Relaxed structures: Fm-3m Pt(110) on R-3m Bi(01-12)

6 cells of Pt(110) on 3 of Bi(01-12), with [1-1-2] along [01-1-1]; the film is strained by −0.4% and −0.6% in the plane and +1.1% along its normal. The learned potential PET-MAD placed the film on the substrate, for up to three pairs of terminations. DFT then relaxed up to 6 Å on each side of the interface, with the rest of the substrate held and the rest of the film rigid, and the same atoms of each slab alone.

The interface (Bi24Pt54), relaxed in r2SCAN+rVV10:
78
Lattice="0 4.7916 0 -13.5711 0 0 0 0 35.84" pbc="T T F"
Bi -9.057 3.027 6.521
Bi -4.533 3.027 6.521
Bi -0.009 3.027 6.521
Bi -11.318 0.256 6.584
Bi -6.794 0.256 6.584
Bi -2.271 0.256 6.584
Bi -11.317 0.551 9.634
Bi -6.793 0.551 9.634
Bi -2.27 0.551 9.634
Bi -9.055 2.61 9.597
Bi -4.531 2.61 9.597
Bi -0.007 2.61 9.597
Bi -2.36 0.14 12.839
Bi -11.274 0.225 12.802
Bi -0.001 3.042 12.755
Bi -6.79 0.139 12.924
Bi -4.586 2.883 12.886
Bi -9.059 2.966 12.899
Bi -12.53 1.918 15.524
Bi -1.631 0.833 15.818
Bi -3.484 3.114 16.523
Bi -5.994 0.362 16.616
Bi -8.526 2.255 16.584
Bi -11 4.234 16.785
Pt -13.07 2.949 18.126
Pt -6.225 2.86 18.127
Pt -8.426 4.621 18.117
Pt -1.734 4.439 18.225
Pt -3.987 1.23 18.349
Pt -10.71 1.582 18.305
Pt -13.016 0.566 19.53
Pt -1.691 2.082 19.586
Pt -6.242 0.498 19.686
Pt -8.454 2.199 19.685
Pt -3.979 3.66 19.69
Pt -10.719 3.877 19.686
Pt -13.011 2.957 20.989
Pt -1.668 4.511 21.03
Pt -3.932 1.282 21.104
Pt -10.756 1.417 21.086
Pt -6.207 2.904 21.073
Pt -8.476 4.573 21.078
Pt -13.001 0.552 22.418
Pt -1.665 2.132 22.434
Pt -6.212 0.521 22.468
Pt -8.47 2.16 22.468
Pt -3.934 3.703 22.462
Pt -10.749 3.766 22.454
Pt -10.732 1.34 23.867
Pt -3.946 1.34 23.867
Pt -12.994 2.937 23.867
Pt -6.208 2.937 23.867
Pt -8.47 4.534 23.867
Pt -1.685 4.534 23.867
Pt -12.992 0.541 25.243
Pt -6.207 0.541 25.243
Pt -8.469 2.139 25.243
Pt -1.683 2.139 25.243
Pt -10.73 3.736 25.243
Pt -3.945 3.736 25.243
Pt -10.728 1.341 26.644
Pt -3.942 1.341 26.644
Pt -12.99 2.938 26.644
Pt -6.204 2.938 26.644
Pt -8.466 4.535 26.644
Pt -1.68 4.535 26.644
Pt -12.985 0.544 28.143
Pt -6.2 0.544 28.143
Pt -8.462 2.141 28.143
Pt -1.676 2.141 28.143
Pt -10.723 3.738 28.143
Pt -3.938 3.738 28.143
Pt -10.72 1.342 29.344
Pt -3.935 1.342 29.344
Pt -12.982 2.939 29.344
Pt -6.197 2.939 29.344
Pt -8.459 4.537 29.344
Pt -1.673 4.537 29.344

The strained slab of Fm-3m Pt(110) alone (Pt54), relaxed in r2SCAN+rVV10:
54
Lattice="0 4.7916 0 -13.5711 0 0 0 0 24" pbc="T T F"
Pt -10.726 1.315 6.552
Pt -3.941 1.315 6.553
Pt -12.988 2.912 6.553
Pt -6.203 2.913 6.553
Pt -8.464 4.51 6.552
Pt -1.679 4.51 6.553
Pt -12.988 0.516 7.733
Pt -6.203 0.516 7.734
Pt -8.465 2.114 7.734
Pt -1.679 2.113 7.734
Pt -10.727 3.711 7.734
Pt -3.941 3.711 7.733
Pt -10.727 1.313 9.251
Pt -3.941 1.313 9.251
Pt -12.989 2.911 9.251
Pt -6.203 2.911 9.251
Pt -8.465 4.508 9.251
Pt -1.68 4.508 9.251
Pt -12.989 0.515 10.592
Pt -6.204 0.515 10.592
Pt -8.466 2.112 10.592
Pt -1.68 2.112 10.592
Pt -10.727 3.709 10.592
Pt -3.942 3.709 10.592
Pt -10.728 1.313 12.007
Pt -3.942 1.313 12.007
Pt -12.99 2.911 12.007
Pt -6.204 2.911 12.007
Pt -8.466 4.508 12.007
Pt -1.681 4.508 12.007
Pt -12.988 0.515 13.384
Pt -6.203 0.515 13.384
Pt -8.464 2.112 13.384
Pt -1.679 2.112 13.384
Pt -10.726 3.709 13.384
Pt -3.941 3.709 13.384
Pt -10.724 1.315 14.784
Pt -3.938 1.315 14.784
Pt -12.986 2.912 14.784
Pt -6.2 2.912 14.784
Pt -8.462 4.509 14.784
Pt -1.676 4.509 14.784
Pt -12.981 0.518 16.283
Pt -6.196 0.518 16.283
Pt -8.458 2.115 16.283
Pt -1.672 2.115 16.283
Pt -10.719 3.712 16.283
Pt -3.934 3.712 16.283
Pt -10.716 1.316 17.484
Pt -3.931 1.316 17.484
Pt -12.978 2.913 17.484
Pt -6.193 2.913 17.484
Pt -8.455 4.51 17.484
Pt -1.669 4.51 17.484
